Relaxed structures: La2PoH4

One point defect at a time was put into La2PoH4: H vacancy (6-fold site); La vacancy; Po vacancy. The perfect cell has 49 atoms. In each cell the atoms and the lattice relaxed.

La2PoH4 (R-3m), relaxed in r2SCAN+D3(BJ)-ATM:
{"group": "R-3m", "cell": {"a": 4.13, "c": 24.235}, "sites": [["H", "6c", 0, 0, 0.1367], ["H", "6c", 0, 0, 0.4363], ["La", "6c", 0, 0, 0.237], ["Po", "3a", 0, 0, 0]]}

A neutral H vacancy (6-fold site) in La2PoH4 (R-3m), 49-atom cell, spin-polarized, relaxed in r2SCAN:
{"group": "R3", "cell": {"a": 10.976, "c": 24.316}, "sites": [["H", "3a", 0, 0, 0.006], ["H", "3a", 0, 0, 0.2796], ["H", "3a", 0, 0, 0.5782], ["H", "9b", 0.0466, 0.2328, 0.6734], ["H", "9b", 0.0468, 0.2372, 0.373], ["H", "9b", 0.0475, 0.2381, 0.9465], ["H", "9b", 0.048, 0.2383, 0.2455], ["H", "9b", 0.1416, 0.7145, 0.28], ["H", "9b", 0.1418, 0.7135, 0.006], ["H", "9b", 0.1427, 0.7141, 0.5789], ["H", "9b", 0.1432, 0.7136, 0.7064], ["La", "3a", 0, 0, 0.3799], ["La", "3a", 0, 0, 0.9058], ["La", "9b", 0.0471, 0.2379, 0.0466], ["La", "9b", 0.0477, 0.2372, 0.5732], ["La", "9b", 0.1391, 0.7151, 0.3799], ["La", "9b", 0.1431, 0.7148, 0.9055], ["Po", "3a", 0, 0, 0.1426], ["Po", "9b", 0.0469, 0.2367, 0.809], ["Po", "9b", 0.1439, 0.7152, 0.1431]]}

A neutral H vacancy (6-fold site) in La2PoH4 (R-3m), 49-atom cell, spin-polarized, relaxed in PBEsol:
{"group": "R3", "cell": {"a": 10.824, "c": 23.877}, "sites": [["H", "3a", 0, 0, 0.4221], ["H", "3a", 0, 0, 0.7216], ["H", "3a", 0, 0, 0.993], ["H", "9b", 0.0466, 0.8081, 0.6595], ["H", "9b", 0.0469, 0.8099, 0.9604], ["H", "9b", 0.0474, 0.8094, 0.0879], ["H", "9b", 0.048, 0.8081, 0.3875], ["H", "9b", 0.143, 0.4295, 0.2937], ["H", "9b", 0.1431, 0.4286, 0.7213], ["H", "9b", 0.1431, 0.4283, 0.4212], ["H", "9b", 0.1469, 0.4338, 0.992], ["La", "3a", 0, 0, 0.0943], ["La", "3a", 0, 0, 0.6201], ["La", "9b", 0.0481, 0.8098, 0.7613], ["La", "9b", 0.0484, 0.8054, 0.2867], ["La", "9b", 0.1426, 0.4287, 0.6201], ["La", "9b", 0.144, 0.4296, 0.0933], ["Po", "3a", 0, 0, 0.8575], ["Po", "9b", 0.0486, 0.8108, 0.5235], ["Po", "9b", 0.143, 0.4298, 0.8576]]}

A neutral H vacancy (6-fold site) in La2PoH4 (R-3m), 49-atom cell, spin-polarized, relaxed in r2SCAN+D3(BJ)-ATM:
{"group": "R3", "cell": {"a": 10.931, "c": 24.206}, "sites": [["H", "3a", 0, 0, 0.0061], ["H", "3a", 0, 0, 0.2795], ["H", "3a", 0, 0, 0.5784], ["H", "9b", 0.0466, 0.2328, 0.6735], ["H", "9b", 0.0468, 0.2372, 0.3727], ["H", "9b", 0.0476, 0.2381, 0.9464], ["H", "9b", 0.048, 0.2382, 0.2457], ["H", "9b", 0.1417, 0.7145, 0.2798], ["H", "9b", 0.1417, 0.7134, 0.0062], ["H", "9b", 0.1427, 0.7141, 0.5791], ["H", "9b", 0.1433, 0.7138, 0.7063], ["La", "3a", 0, 0, 0.3798], ["La", "3a", 0, 0, 0.9059], ["La", "9b", 0.0473, 0.2379, 0.0466], ["La", "9b", 0.0477, 0.2373, 0.5732], ["La", "9b", 0.1395, 0.715, 0.3798], ["La", "9b", 0.1431, 0.7147, 0.9056], ["Po", "3a", 0, 0, 0.1427], ["Po", "9b", 0.0469, 0.237, 0.8091], ["Po", "9b", 0.1439, 0.7152, 0.1431]]}

A neutral La vacancy in La2PoH4 (R-3m), 49-atom cell, relaxed in r2SCAN:
{"group": "R3", "cell": {"a": 10.79, "c": 25.036}, "sites": [["H", "3a", 0, 0, 0.1374], ["H", "3a", 0, 0, 0.434], ["H", "3a", 0, 0, 0.5579], ["H", "3a", 0, 0, 0.8705], ["H", "9b", 0.0471, 0.2378, 0.2267], ["H", "9b", 0.0494, 0.2369, 0.0955], ["H", "9b", 0.0513, 0.2378, 0.5276], ["H", "9b", 0.053, 0.4422, 0.4727], ["H", "9b", 0.1216, 0.7176, 0.4603], ["H", "9b", 0.1419, 0.714, 0.5689], ["H", "9b", 0.1425, 0.7106, 0.8616], ["H", "9b", 0.1601, 0.7315, 0.135], ["La", "3a", 0, 0, 0.2353], ["La", "9b", 0.0457, 0.2324, 0.8968], ["La", "9b", 0.0514, 0.2422, 0.4305], ["La", "9b", 0.14, 0.713, 0.2306], ["La", "9b", 0.1435, 0.7173, 0.7642], ["Po", "3a", 0, 0, 0.9991], ["Po", "9b", 0.0426, 0.2176, 0.666], ["Po", "9b", 0.143, 0.7194, 0.9978]]}

A neutral La vacancy in La2PoH4 (R-3m), 49-atom cell, relaxed in PBEsol:
{"group": "R3", "cell": {"a": 10.606, "c": 24.495}, "sites": [["H", "3a", 0, 0, 0.1338], ["H", "3a", 0, 0, 0.4335], ["H", "3a", 0, 0, 0.5557], ["H", "3a", 0, 0, 0.8684], ["H", "9b", 0.0431, 0.2347, 0.5259], ["H", "9b", 0.0491, 0.2382, 0.0953], ["H", "9b", 0.0496, 0.2386, 0.2253], ["H", "9b", 0.0547, 0.2754, 0.8026], ["H", "9b", 0.1097, 0.7204, 0.4815], ["H", "9b", 0.1445, 0.7129, 0.5758], ["H", "9b", 0.149, 0.7136, 0.8604], ["H", "9b", 0.1618, 0.7321, 0.1295], ["La", "3a", 0, 0, 0.2346], ["La", "9b", 0.045, 0.232, 0.8951], ["La", "9b", 0.0539, 0.243, 0.429], ["La", "9b", 0.1335, 0.707, 0.2264], ["La", "9b", 0.1432, 0.7168, 0.7631], ["Po", "3a", 0, 0, 0.9984], ["Po", "9b", 0.0417, 0.2175, 0.6644], ["Po", "9b", 0.1426, 0.7206, 0.9965]]}

A neutral La vacancy in La2PoH4 (R-3m), 49-atom cell, relaxed in r2SCAN+D3(BJ)-ATM:
{"group": "R3", "cell": {"a": 10.74, "c": 24.868}, "sites": [["H", "3a", 0, 0, 0.1366], ["H", "3a", 0, 0, 0.4339], ["H", "3a", 0, 0, 0.5573], ["H", "3a", 0, 0, 0.8695], ["H", "9b", 0.0475, 0.238, 0.2262], ["H", "9b", 0.0493, 0.2369, 0.0954], ["H", "9b", 0.05, 0.2372, 0.5273], ["H", "9b", 0.0538, 0.4428, 0.4719], ["H", "9b", 0.1199, 0.7178, 0.4653], ["H", "9b", 0.1424, 0.7141, 0.5704], ["H", "9b", 0.1436, 0.7109, 0.8613], ["H", "9b", 0.1612, 0.7322, 0.1339], ["La", "3a", 0, 0, 0.2351], ["La", "9b", 0.0456, 0.2321, 0.8962], ["La", "9b", 0.0521, 0.2424, 0.4303], ["La", "9b", 0.1388, 0.7119, 0.2297], ["La", "9b", 0.1434, 0.7172, 0.764], ["Po", "3a", 0, 0, 0.9988], ["Po", "9b", 0.0421, 0.2164, 0.666], ["Po", "9b", 0.143, 0.7196, 0.9974]]}

A neutral Po vacancy in La2PoH4 (R-3m), 49-atom cell, relaxed in r2SCAN:
{"group": "R-3", "cell": {"a": 10.913, "c": 24.306}, "sites": [["H", "6c", 0, 0, 0.1334], ["H", "6c", 0, 0, 0.4359], ["H", "18f", 0.0464, 0.2376, 0.2314], ["H", "18f", 0.0472, 0.2379, 0.8034], ["H", "18f", 0.0475, 0.2379, 0.1017], ["H", "18f", 0.0484, 0.2386, 0.5298], ["La", "6c", 0, 0, 0.2376], ["La", "18f", 0.0472, 0.2362, 0.9032], ["La", "18f", 0.0485, 0.2386, 0.4296], ["Po", "18f", 0.0512, 0.2428, 0.6666]]}

A neutral Po vacancy in La2PoH4 (R-3m), 49-atom cell, relaxed in PBEsol:
{"group": "R-3", "cell": {"a": 10.77, "c": 23.85}, "sites": [["H", "6c", 0, 0, 0.1328], ["H", "6c", 0, 0, 0.4362], ["H", "18f", 0.046, 0.8082, 0.2317], ["H", "18f", 0.0476, 0.8093, 0.8023], ["H", "18f", 0.0477, 0.8094, 0.102], ["H", "18f", 0.0484, 0.8096, 0.531], ["La", "6c", 0, 0, 0.2376], ["La", "18f", 0.0474, 0.811, 0.9032], ["La", "18f", 0.0485, 0.8099, 0.4295], ["Po", "18f", 0.0505, 0.8085, 0.6666]]}

A neutral Po vacancy in La2PoH4 (R-3m), 49-atom cell, relaxed in r2SCAN+D3(BJ)-ATM:
{"group": "R-3", "cell": {"a": 10.872, "c": 24.185}, "sites": [["H", "6c", 0, 0, 0.1331], ["H", "6c", 0, 0, 0.4362], ["H", "18f", 0.0464, 0.8088, 0.2311], ["H", "18f", 0.0472, 0.8093, 0.8034], ["H", "18f", 0.0476, 0.8095, 0.102], ["H", "18f", 0.0484, 0.8098, 0.53], ["La", "6c", 0, 0, 0.2375], ["La", "18f", 0.0472, 0.8112, 0.9032], ["La", "18f", 0.0485, 0.8099, 0.4297], ["Po", "18f", 0.051, 0.8084, 0.6666]]}
